Relaxed structures: Fm-3m Pt(111) on Pm-3m BaMoO3(111)

4 cells of Pt(111) on 1 of BaMoO3(111), with [1-10] along [10-1]; the film is strained by +2.4% and +2.4% in the plane and −2.9% along its normal. The learned potential PET-MAD placed the film on the substrate, for up to three pairs of terminations. DFT then relaxed up to 6 Å on each side of the interface, with the rest of the substrate held and the rest of the film rigid, and the same atoms of each slab alone.

The interface (Ba5Mo5O15Pt24), relaxed in r2SCAN+rVV10:
49
Lattice="5.6992 0 0 -2.8496 4.9356 0 0 0 38.4" pbc="T T F"
Ba 2.849 1.648 7.492
O 0 1.573 7.639
O -1.491 4.151 7.646
O 1.487 4.15 7.643
Mo 5.696 0.003 8.517
Ba -0.002 3.291 9.754
O 1.439 0.832 9.853
O 4.26 0.833 9.852
O 2.847 3.273 9.854
Mo 2.849 1.647 11.017
Ba 0 0 12.148
O 2.85 0 12.148
O -1.425 2.468 12.148
O 1.425 2.468 12.148
Mo 0.002 3.29 13.3
Ba 2.847 1.648 14.453
O -0.001 1.65 14.464
O -1.421 4.113 14.463
O 1.421 4.114 14.464
Mo 5.689 0.008 15.675
O 1.427 0.834 16.743
O 4.257 0.836 16.734
O 2.844 3.288 16.741
Ba -0.007 3.297 16.872
Mo 2.841 1.653 17.86
Pt -1.406 2.503 19.804
Pt 1.394 2.502 19.807
Pt -0.007 4.92 19.803
Pt -0.003 0.019 19.901
Pt -0.008 1.663 22.099
Pt 2.841 1.669 22.114
Pt -1.428 4.134 22.103
Pt 1.423 4.14 22.1
Pt 1.436 0.837 24.32
Pt 4.281 0.839 24.321
Pt 0.014 3.302 24.275
Pt 2.86 3.303 24.32
Pt 0.03 0.003 26.479
Pt 2.879 0.003 26.479
Pt -1.395 2.47 26.479
Pt 1.455 2.47 26.479
Pt 0.031 1.65 28.66
Pt 2.881 1.65 28.66
Pt -1.394 4.118 28.66
Pt 1.456 4.118 28.66
Pt 1.458 0.831 30.88
Pt 4.308 0.831 30.88
Pt 0.033 3.299 30.88
Pt 2.883 3.299 30.88

The strained slab of Fm-3m Pt(111) alone (Pt24), relaxed in r2SCAN+rVV10:
24
Lattice="5.6992 0 0 -2.8496 4.9356 0 0 0 24" pbc="T T F"
Pt -0.001 0.033 6.53
Pt 2.849 0.033 6.53
Pt -1.426 2.501 6.53
Pt 1.424 2.501 6.53
Pt -0.003 1.677 8.752
Pt 2.846 1.677 8.752
Pt -1.428 4.145 8.752
Pt 1.422 4.145 8.752
Pt 1.441 0.841 10.924
Pt 4.291 0.841 10.924
Pt 0.016 3.309 10.924
Pt 2.866 3.309 10.924
Pt 0.021 0.016 13.092
Pt 2.87 0.016 13.092
Pt -1.404 2.484 13.092
Pt 1.446 2.484 13.092
Pt 0.022 1.663 15.273
Pt 2.872 1.663 15.273
Pt -1.403 4.131 15.273
Pt 1.447 4.131 15.273
Pt 1.449 0.844 17.493
Pt 4.299 0.844 17.493
Pt 0.024 3.312 17.493
Pt 2.874 3.312 17.493
